Relaxed surfaces of CdSc4HfAs6O24 (Imm2)

Miller indices refer to the conventional cell with roughly a = 6.8 Å, b = 6.8 Å, c = 18.4 Å. A slab's termination, or an adsorbate's site, needn't be the most stable one. Unless it was free, the lattice is the bulk crystal's, which may come from another functional.

A (010) slab (18 As, 3 Cd, 3 Hf, 72 O and 12 Sc atoms), relaxed in r2SCAN:
108
Lattice="6.7779 0 0 0 18.4102 0 0 0 24.4246" pbc="T T F"
O 0 9.73 7.55
O 3.389 16.702 7.532
O 0 3.279 7.637
O 3.389 4.249 7.551
O 3.389 10.477 7.628
O 0 15.69 7.572
O 2.143 14.259 8.647
O 4.635 14.259 8.647
As 3.389 15.402 8.629
O 2.181 1.841 8.696
O 4.597 1.841 8.696
As 3.389 3.084 8.718
As 0 4.543 8.747
O 1.295 5.619 8.736
O 5.483 5.619 8.736
Cd 0 7.725 8.708
O 2.186 7.999 8.664
O 4.592 7.999 8.664
As 3.389 9.197 8.71
As 0 10.806 8.787
O 1.24 11.996 8.797
O 5.538 11.996 8.797
As 0 16.851 8.751
O 1.242 18.04 8.759
O 5.536 18.04 8.759
Sc 0 1.638 8.945
Sc 3.389 6.079 8.889
Sc 3.389 12.159 8.924
Sc 0 13.89 8.926
Hf 3.389 18.362 8.924
O 3.389 16.481 9.973
O 0 3.49 10.12
O 3.389 4.065 10.112
O 3.389 10.222 10.11
O 0 15.815 10.105
O 0 9.844 10.207
O 3.389 0.495 10.907
O 0 1.147 10.964
O 3.389 6.528 10.958
O 0 7.338 10.987
O 3.389 12.621 10.957
O 0 13.419 10.956
As 0 0.002 12.212
As 3.389 1.566 12.212
O 2.115 2.651 12.212
O 4.663 2.651 12.212
Sc 0 3.118 12.212
Sc 3.389 4.572 12.212
O 1.262 5.04 12.212
O 5.516 5.04 12.212
As 0 6.171 12.212
As 3.389 7.653 12.212
O 2.126 8.783 12.212
O 4.652 8.783 12.212
Hf 0 9.233 12.212
Sc 3.389 10.716 12.212
O 1.262 11.17 12.212
O 5.516 11.17 12.212
As 0 12.3 12.212
As 3.389 13.761 12.212
O 2.073 14.789 12.212
O 4.705 14.789 12.212
Sc 0 15.392 12.212
Cd 3.389 16.778 12.212
O 1.244 17.3 12.212
O 5.534 17.3 12.212
O 0 7.338 13.438
O 3.389 0.495 13.517
O 0 1.147 13.46
O 3.389 6.528 13.467
O 3.389 12.621 13.468
O 0 13.419 13.469
O 0 9.844 14.218
O 0 3.49 14.305
O 3.389 4.065 14.313
O 3.389 10.222 14.315
O 0 15.815 14.319
O 3.389 16.481 14.451
Sc 0 1.638 15.48
Sc 3.389 6.079 15.536
Sc 3.389 12.159 15.501
Sc 0 13.89 15.499
Hf 3.389 18.362 15.5
As 0 10.806 15.637
O 1.24 11.996 15.628
O 5.538 11.996 15.628
O 2.181 1.841 15.729
O 4.597 1.841 15.729
As 3.389 3.084 15.707
As 0 4.543 15.678
O 1.295 5.619 15.689
O 5.483 5.619 15.689
Cd 0 7.725 15.716
As 3.389 9.197 15.715
As 0 16.851 15.674
O 1.242 18.04 15.666
O 5.536 18.04 15.666
O 2.186 7.999 15.761
O 4.592 7.999 15.761
O 2.143 14.259 15.778
O 4.635 14.259 15.778
As 3.389 15.402 15.796
O 0 3.279 16.788
O 3.389 10.477 16.797
O 3.389 4.249 16.874
O 0 9.73 16.875
O 0 15.69 16.853
O 3.389 16.702 16.892

A (100) slab (18 As, 3 Cd, 3 Hf, 72 O and 12 Sc atoms), relaxed in r2SCAN:
108
Lattice="6.777 0 0 0 18.4102 0 0 0 24.4186" pbc="T T F"
O 0 3.57 7.531
O 3.388 10.464 7.499
O 3.388 4.305 7.602
O 0 9.509 7.625
O 0 15.599 7.597
O 3.388 16.611 7.602
O 2.211 1.798 8.648
O 4.566 1.798 8.648
As 3.388 9.234 8.633
As 3.388 3.059 8.701
O 2.153 8.055 8.663
O 4.624 8.055 8.663
O 2.141 14.196 8.683
O 4.636 14.196 8.683
As 3.388 15.339 8.709
Cd 0 1.637 8.769
As 0 4.647 8.78
O 1.24 5.838 8.778
O 5.537 5.838 8.778
As 0 10.726 8.754
O 1.235 11.898 8.754
O 5.541 11.898 8.754
As 0 16.799 8.752
O 1.295 17.9 8.762
O 5.482 17.9 8.762
Sc 3.388 6.082 8.906
Sc 0 7.725 8.898
Sc 3.388 12.139 8.913
Sc 0 13.874 8.922
Hf 3.388 18.329 8.918
O 3.388 10.268 9.992
O 3.388 4.045 10.104
O 0 9.67 10.134
O 0 15.763 10.116
O 3.388 16.409 10.078
O 0 3.69 10.181
O 3.388 6.498 10.946
O 3.388 12.779 10.897
O 3.388 0.366 10.957
O 0 1.139 10.963
O 0 7.306 10.977
O 0 13.406 10.961
As 0 0.019 12.209
As 3.388 1.524 12.209
O 2.124 2.613 12.209
O 4.653 2.613 12.209
Sc 0 3.059 12.209
Sc 3.388 4.543 12.209
O 1.295 5.064 12.209
O 5.482 5.064 12.209
As 0 6.121 12.209
As 3.388 7.617 12.209
O 2.07 8.659 12.209
O 4.707 8.659 12.209
Hf 0 9.222 12.209
Cd 3.388 10.709 12.209
O 1.215 11.11 12.209
O 5.562 11.11 12.209
As 0 12.275 12.209
As 3.388 13.815 12.209
O 2.127 14.943 12.209
O 4.65 14.943 12.209
Sc 0 15.4 12.209
Sc 3.388 16.781 12.209
O 1.266 17.291 12.209
O 5.511 17.291 12.209
O 0 7.306 13.441
O 3.388 0.366 13.462
O 0 1.139 13.456
O 3.388 6.498 13.472
O 3.388 12.779 13.522
O 0 13.406 13.457
O 0 3.69 14.238
O 3.388 4.045 14.315
O 0 9.67 14.284
O 0 15.763 14.303
O 3.388 16.409 14.34
O 3.388 10.268 14.427
Sc 3.388 6.082 15.513
Sc 0 7.725 15.52
Sc 3.388 12.139 15.506
Sc 0 13.874 15.497
Hf 3.388 18.329 15.5
Cd 0 1.637 15.649
As 0 4.647 15.639
O 1.24 5.838 15.64
O 5.537 5.838 15.64
As 3.388 3.059 15.717
As 0 10.726 15.665
O 1.235 11.898 15.664
O 5.541 11.898 15.664
O 2.141 14.196 15.736
O 4.636 14.196 15.736
As 3.388 15.339 15.71
As 0 16.799 15.666
O 1.295 17.9 15.657
O 5.482 17.9 15.657
O 2.211 1.798 15.771
O 4.566 1.798 15.771
O 2.153 8.055 15.756
O 4.624 8.055 15.756
As 3.388 9.234 15.786
O 3.388 4.305 16.817
O 0 9.509 16.794
O 0 15.599 16.821
O 3.388 16.611 16.817
O 0 3.57 16.887
O 3.388 10.464 16.92
